Relaxed structures: amorphous As27Ge7Te54.1Se11.9

A learned potential made each cell by melting and quenching, and set its density. DFT then relaxed only the atoms.

A cell of the glass (As22Ge6Se10Te44), relaxed in r2SCAN-D3:
82
Lattice="13.9607 0 0 0 13.9607 0 0 0 13.9607" pbc="T T T"
As 4.044 8.576 0.304
Te 8.203 0.464 0.427
Te 8.281 6.498 0.404
Se 12.97 0.544 0.5
Ge 13.232 2.911 0.623
As 2.722 3.456 0.692
Se 10.981 3.763 0.679
As 8.782 10.254 0.662
As 11.702 8.314 0.809
Te 6.611 2.693 1.332
Te 5.483 12.325 1.6
Ge 10.282 0.109 2.224
As 3.743 0.376 2.246
Se 10.654 10.013 2.193
Te 1.532 13.021 2.371
Te 9.151 5.974 2.937
Te 13.736 2.857 3.197
Te 4.539 10.38 3.37
Ge 7.287 2.064 3.731
Se 3.205 5.851 3.696
Te 9.885 2.217 3.868
Te 13.19 5.441 3.912
Te 0.502 9.611 3.856
Te 9.049 12.25 3.919
As 3.6 3.505 4.125
Te 7.565 7.85 4.214
Te 6.608 13.422 4.199
As 2.293 11.496 4.322
Se 12.555 13.407 4.959
As 1.419 6.033 5.305
Te 5.963 3.531 5.398
As 11.844 11.267 5.912
Te 9.256 8.736 6.147
As 10.686 0.416 6.221
Te 3.784 0.67 6.293
Te 2.155 3.723 6.354
Se 9.115 4.748 6.414
Te 0.003 9.759 6.608
Te 5.681 6.734 7.114
Te 12.084 2.454 7.181
Te 3.624 10.305 7.285
Te 1.413 13.553 7.327
Ge 8.278 6.711 7.514
Te 7.182 12.847 7.739
Se 12.31 6.033 7.951
Te 11.04 12.345 8.128
As 8.523 1.629 8.177
As 10.058 3.62 8.325
Te 6.135 10.344 8.449
Te 2.128 7.597 8.472
As 5.111 0.395 8.566
As 6.275 2.653 8.631
Te 0.755 5.139 9.132
As 2.671 12.054 9.06
Te 4.581 7.221 9.701
Te 0.237 11.146 9.671
Se 8.743 6.689 9.855
Ge 11.162 6.682 9.873
Te 3.405 4.247 10.229
Te 13.86 1.496 10.408
Te 2.697 1.556 10.46
Te 11.591 9.19 10.513
Ge 8.637 1.094 10.584
As 8.311 12.54 10.885
Te 6.668 2.643 11.31
As 4.768 10.653 11.298
Se 10.751 1.828 11.424
As 0.114 9.052 11.384
Se 11.798 5.484 11.838
Te 5.907 12.956 11.872
Te 13.613 13.398 12.144
As 10.038 3.949 12.431
As 3.031 6.936 12.66
Te 6.174 8.851 12.707
As 0.928 3.981 13.027
Te 9.878 12.182 13.109
As 9.732 8.403 13.242
Te 3.103 10.968 13.455
Te 3.248 1.084 13.631
Te 13.551 10 13.832
Te 4.597 5.17 13.869
Te 0.792 6.463 13.95

A cell of the glass (As22Ge6Se9Te44), relaxed in r2SCAN-D3:
81
Lattice="13.9048 0 0 0 13.9048 0 0 0 13.9048" pbc="T T T"
Te 2.084 3.804 0.034
As 13.532 2.635 0.129
Te 6.02 10.092 0.132
Se 10.633 8.934 0.217
As 12.996 9.391 0.206
Te 4.97 0.289 0.367
Te 6.41 3.854 0.799
Te 7.898 11.833 1.012
Te 11.589 13.838 1.319
Te 9.121 4.335 1.516
Te 12.54 4.601 1.617
Se 2.361 11.191 1.636
Te 2.026 7.631 1.827
Te 2.891 1.14 1.968
As 12.972 10.637 2.363
Te 1.311 5.064 2.611
Te 8.004 7.763 2.578
As 5.417 7.293 2.747
Te 5.165 4.669 3.166
Ge 3.004 12.82 3.306
Ge 0.225 8.723 3.424
Te 8.212 0.845 3.458
As 10.074 2.702 3.499
As 11.025 9.467 3.453
As 10.257 13.126 3.566
Se 12.167 7.384 3.798
Se 5.153 12.107 4.105
Te 0.591 1.604 4.606
As 7.594 9.168 4.748
Se 5.426 8.095 5.035
As 1.151 12.941 5.005
Te 11.678 0.622 5.223
As 3.013 2.706 5.512
As 8.002 5.537 5.455
Se 9.813 3.907 5.595
Te 1.593 9.22 5.625
Te 11.5 10.785 5.774
Te 13.29 4.808 6.338
Te 2.185 5.059 6.299
Te 9.276 7.742 6.251
Ge 5.265 13.092 6.257
Te 6.171 1.669 6.705
Te 13.149 9.082 7.107
Te 2.7 12.941 7.159
Se 6.915 4.908 7.527
Te 6.613 11.348 7.619
Ge 2.605 1.708 7.707
Te 8.627 1.158 7.869
Te 0.06 1.968 8.372
Te 3.273 9.402 8.431
As 12.445 5.837 8.68
Te 10.469 4.169 8.961
As 8.61 6.065 8.967
Ge 8.071 12.885 9.15
Te 2.309 6.978 9.338
Te 10.415 11.834 9.347
Te 4.585 2.02 9.443
Te 6.297 8.465 9.816
As 13.756 13.703 9.786
Te 11.267 0.503 10.3
As 0.055 4.753 10.443
As 5.287 6.094 10.414
Te 10.574 8.071 10.409
Te 0.871 10.513 10.543
As 7.539 5.304 11.128
Te 2.403 2.588 11.266
Te 3.551 10.807 11.428
Se 7.133 13.194 11.367
As 8.257 8.92 11.533
Te 7.468 2.794 11.6
Te 12.154 3.342 11.798
As 2.004 7.751 11.838
Te 1.167 0.262 12.085
Se 0.014 6.415 12.21
Te 13.065 11.496 12.529
As 9.094 12.634 12.683
Te 4.211 6.362 12.781
As 10.652 6.889 12.801
As 8.128 6.912 12.947
Te 9.614 1.143 13.75
Ge 3.986 11.796 13.836

A cell of the glass (As22Ge5Se10Te44), relaxed in r2SCAN-D3:
81
Lattice="13.9153 0 0 0 13.9153 0 0 0 13.9153" pbc="T T T"
Ge 13.715 2.415 0.546
As 7.152 5.256 0.551
Se 5.566 7.107 0.582
Te 10.635 13.053 0.945
Te 7.404 12.586 1.239
Te 13.526 13.859 1.309
Te 9.241 8.412 1.391
Te 12.556 5.943 1.618
Te 3.534 13.154 1.577
Te 5.194 10.869 1.856
Te 2.359 8.475 2.051
As 5.892 2.442 2.34
Se 12.84 3.573 2.446
As 6.623 4.798 2.945
Te 3.474 3.112 3.189
Te 12.044 10.158 3.353
Te 7.088 8.063 3.46
Se 8.921 4.519 3.612
As 8.838 2.139 3.905
Te 2.325 6.322 3.877
Te 8.389 12.49 3.96
Te 4.757 13.823 4.543
Te 1.602 10.21 4.638
Te 12.181 12.716 4.558
As 11.176 1.881 4.819
Te 11.454 8.341 5.308
As 6.204 11.72 5.334
Te 8.693 8.934 5.616
Te 4.886 3.459 5.728
Te 0.882 2.004 5.755
Te 11.585 4.289 5.852
Te 0.981 7.823 5.874
Se 7.973 1.903 6.178
As 2.713 13.398 6.194
Te 10.196 12.375 6.513
As 2.892 4.843 6.695
Te 3.18 10.804 6.869
As 10.105 1.149 6.965
Te 5.389 8.117 7.013
Te 13.452 0.085 7.33
Te 7.662 6.528 7.362
Se 7.152 12.425 7.495
As 1.754 3.087 8.01
Te 3.807 0.555 8.348
As 11.942 3.489 8.305
Te 6.203 4.264 8.477
Te 0.068 5.072 8.747
Se 13.275 11.177 8.678
As 3.983 5.541 8.912
As 5.302 12.461 9.07
Te 10.136 4.928 9.642
Te 11.342 7.389 9.719
As 5.387 8.114 9.667
Te 8.301 1.578 9.858
Te 0.165 0.879 9.96
Te 1.4 7.946 10.063
Te 3.46 9.866 10.199
As 0.944 12.246 10.191
As 7.48 9.265 10.349
Te 9.704 11.879 10.473
As 11.935 10.505 10.614
Te 3.415 3.651 10.69
As 10.465 0.444 10.843
Te 6.237 0.114 11.047
Se 8.011 7.24 11.594
As 13.269 12.001 12.079
Te 12.485 3.428 12.318
Ge 1.417 4.614 12.252
Ge 11.965 7.34 12.317
As 6.747 10.54 12.428
Ge 0.496 7.999 12.538
Te 3.504 12.755 12.611
As 4.301 10.241 12.921
Te 9.555 1.038 13.277
Se 11.015 9.215 13.374
As 11.039 5.339 13.481
Ge 7.323 8.415 13.548
Te 5.786 3.144 13.735
Te 0.664 10.341 13.678
Se 2.047 2.754 13.8
Se 2.111 6.767 13.773

A cell of the glass (As22Ge6Se10Te44), relaxed in r2SCAN-D3:
82
Lattice="13.9607 0 0 0 13.9607 0 0 0 13.9607" pbc="T T T"
Se 8.364 2.828 0.498
Se 10.055 12.248 0.553
Ge 13.769 1.87 0.904
Te 1.367 3.924 1.246
As 9.62 9.979 1.155
As 6.104 12.382 1.17
As 12.296 12.317 1.412
As 12.775 9.895 1.727
Se 11.595 1.919 1.861
Te 3.522 1.743 1.954
Te 1.235 0.069 2.097
Se 5.416 4.859 2.079
As 6.12 10.164 2.224
As 7.802 4.928 2.62
Se 0.026 6.733 2.869
As 12.236 5.11 3.239
Te 5.24 13.796 3.214
Te 10.393 6.988 3.304
As 8.34 10.247 3.375
Te 0.577 10.479 3.579
Te 8.695 12.813 3.864
Te 8.46 2.73 4.105
Te 4.629 6.095 4.202
Te 11.381 12.012 4.35
Te 7.383 6.796 4.38
Ge 13.799 8.229 4.702
Te 12.515 0.458 5.168
Te 4.735 2.52 5.371
Te 2.905 12.748 5.391
As 1.114 5.176 5.576
Te 11.319 8.352 5.553
Te 12.47 4.684 5.944
Se 1.384 7.471 6.351
As 1.395 2.015 6.531
Te 8.654 3.581 6.694
Te 7.334 9.004 6.823
As 3.519 0.825 6.977
Te 6.385 12.717 7.134
Te 1.116 11.679 7.296
As 8.993 13.388 7.261
Ge 6.096 3.478 7.398
As 12.873 13.151 7.45
Se 1.986 4.094 7.569
Te 5.23 5.842 8.151
As 7.663 6.851 8.296
Se 9.724 11.409 8.336
Te 12.642 9.149 8.509
As 6.102 10.569 8.532
Te 13.905 1.312 8.659
Te 9.8 1.126 9.209
Te 12.853 4.93 9.204
Te 5.552 1.815 9.336
Te 11.145 7.052 9.553
Te 1.592 6.401 10.015
As 7.98 11.395 9.991
Te 2.349 13.807 10.168
As 7.097 7.932 10.468
Ge 0.296 8.605 10.493
Te 9.086 4.063 10.572
Te 11.975 11.798 10.836
Se 8.985 9.376 10.908
Te 2.385 10.059 10.892
Ge 6.783 3.016 11.237
Te 2.906 3.492 11.312
As 3.581 7.761 11.405
Te 4.901 12.845 11.353
Te 9.975 13.646 11.53
Ge 7.95 6.062 11.84
Te 13.409 1.686 12.272
As 2.08 1.273 12.359
Te 5.673 4.983 12.524
Se 12.921 8.397 12.476
As 1.2 5.038 12.659
Te 13.8 12.239 12.915
Te 7.084 1.068 12.965
Te 11.622 5.145 13.483
As 10.641 2.675 13.708
Te 2.707 6.927 13.746
Te 4.007 11.683 13.718
Te 9.482 6.853 13.797
As 0.445 9.751 13.783
Te 7.312 9.549 13.887

A cell of the glass (As22Ge6Se9Te44), relaxed in r2SCAN-D3:
81
Lattice="13.9048 0 0 0 13.9048 0 0 0 13.9048" pbc="T T T"
As 4.969 6.563 0.148
As 4.137 4.182 0.416
As 5.11 13.549 0.883
As 1.417 13.374 0.954
Te 0.93 8.142 1.063
As 3.926 9.995 1.199
Se 5.897 11.253 1.254
Te 11.223 10.822 1.645
Ge 8.319 1.86 1.83
Te 10.395 3.399 1.984
Ge 5.035 7.975 2.234
Se 8.402 13.456 2.368
Te 2.621 0.93 2.801
Te 11.215 7.278 2.832
Te 7.525 8.696 2.944
Te 12.377 13.107 2.851
As 8.656 4.979 3.197
Te 6.708 3.214 3.375
Te 2.922 4.811 3.382
As 0.26 5.256 3.399
As 13.783 7.746 3.476
Te 2.647 10.751 3.45
Te 13.739 1.932 3.94
Te 3.193 7.6 4.089
Te 4.578 12.43 4.522
As 9.423 13.796 4.553
As 12.442 11.463 4.965
Te 9.831 11.278 5.227
As 7.866 8.103 5.499
Te 11.307 2.724 5.588
As 9.081 4.726 5.628
Te 10.502 6.998 5.554
Se 6.818 6.001 5.731
Te 7.176 0.394 5.995
Te 3.099 2.61 5.973
Te 0.102 5.524 5.965
Te 5.485 10.367 6.21
As 1.371 12.791 6.262
As 0.049 2.909 6.384
Se 12.888 13.14 6.669
Te 1.163 8.907 7.606
Te 2.289 0.686 7.902
Te 4.36 4.048 7.881
Te 12.291 9.332 7.872
As 4.227 11.724 8.088
Te 7.517 12.593 8.132
Te 9.804 2.182 8.333
As 1.759 11.355 8.259
Te 4.849 7.784 8.475
Se 11.73 5.523 8.744
Se 9.069 8.138 8.906
Te 1.615 4.765 9.231
Te 11.923 11.615 9.38
Te 8.16 4.307 9.46
Te 12.402 1.682 9.69
Ge 4.608 10.01 9.779
Te 8.083 0.652 10.045
As 9.917 6.187 10.118
Ge 13.279 5.436 10.617
Te 5.912 6.435 10.68
Ge 7.662 8.388 10.822
Se 6.728 10.545 10.807
Te 0.976 1.074 11.325
As 13.56 7.839 11.29
Ge 2.221 3.439 11.38
Te 2.776 10.283 11.595
Te 10.631 10.789 11.697
As 10.998 2.471 11.774
Te 4.737 3.24 11.775
Te 2.17 7.623 11.944
Se 12.168 4.449 12.565
Te 6.892 13.467 12.829
Te 8.782 8.143 13.173
Se 3.284 13.485 13.249
Te 7.641 2.177 13.253
As 12.637 10.494 13.385
Te 11.661 0.603 13.545
Te 1.612 4.606 13.639
As 12.595 8.02 13.616
As 0.204 1.468 13.83
Te 7.454 5.772 13.768

A cell of the glass (As22Ge5Se10Te44), relaxed in r2SCAN-D3:
81
Lattice="13.9153 0 0 0 13.9153 0 0 0 13.9153" pbc="T T T"
Ge 1.63 0.566 0.236
Se 1.706 2.921 0.571
Te 7.895 7.317 0.562
Ge 3.403 11.235 0.6
As 5.214 7.08 0.665
Ge 13.193 2.683 0.756
Se 6.549 10.504 0.805
Te 13.143 0.08 1.042
Te 8.35 0.115 1.167
Te 6.299 3.543 1.296
As 8.608 4.852 1.303
Te 10.32 10.597 1.439
Te 3.796 13.655 1.41
Te 0.142 7.128 1.774
Ge 1.092 9.6 1.764
Se 3.368 9.724 2.451
Te 12.16 4.11 2.673
Te 3.263 5.053 3.135
As 9.659 7.559 3.206
As 3.593 2.452 3.373
Se 13.535 10.53 3.381
Te 6.995 12.723 3.427
Se 8.809 5.306 3.698
Ge 13.473 8.256 4.11
Te 7.623 8.853 4.19
Se 1.049 13.468 4.487
Te 9.121 2.182 4.629
Te 12.038 2.32 4.71
Te 1.403 2.055 4.881
Te 5.755 2.293 4.945
As 5.662 4.916 5.22
Te 8.95 13.399 5.221
As 1.773 5.353 5.287
Te 11.244 7.863 5.403
Te 1.793 8.003 5.463
Te 4.514 12.49 6.14
Se 5.226 8.245 6.173
Se 12.749 11.409 6.483
As 7.563 7.881 6.647
As 7.592 5.323 6.833
As 0.509 13.114 6.817
Te 3.69 4.782 7.002
Te 2.366 11.293 7.415
Te 10.649 5.13 7.712
Te 13.396 6.478 7.679
Te 10.766 0.484 8.043
Te 9.297 10.623 8.06
Te 6.397 13.134 8.1
As 5.924 1.83 8.446
As 11.511 11.899 8.491
Te 4.31 8.593 8.583
As 3.492 1.525 8.732
Te 0.103 2.496 8.851
Te 6.469 5.517 9.174
Te 1.653 5.914 9.318
Te 11.847 8.608 9.532
Te 6.465 9.987 9.459
Te 10.18 3.649 9.892
As 12.18 1.15 10.155
Te 8.094 7.607 10.275
As 3.481 3.278 10.482
Te 13.634 12.749 10.505
As 3.753 13.77 10.594
As 6.727 2.002 10.803
Te 7.72 13.519 11.052
As 1.147 2.835 11.215
Te 0.133 8.779 11.171
Te 10.058 9.985 11.376
As 1.558 0.361 11.617
Te 0.031 6.048 11.711
Te 9.324 5.438 11.921
As 4.622 1.667 12.034
Te 9.868 0.554 12.477
Te 4.264 8.274 12.453
Se 12.169 3.418 12.738
As 5.106 10.74 12.837
Te 5.17 4.922 13.131
As 11.616 9.329 13.425
Te 11.407 6.648 13.631
Se 1.137 10.98 13.752
As 8.539 11.751 13.821
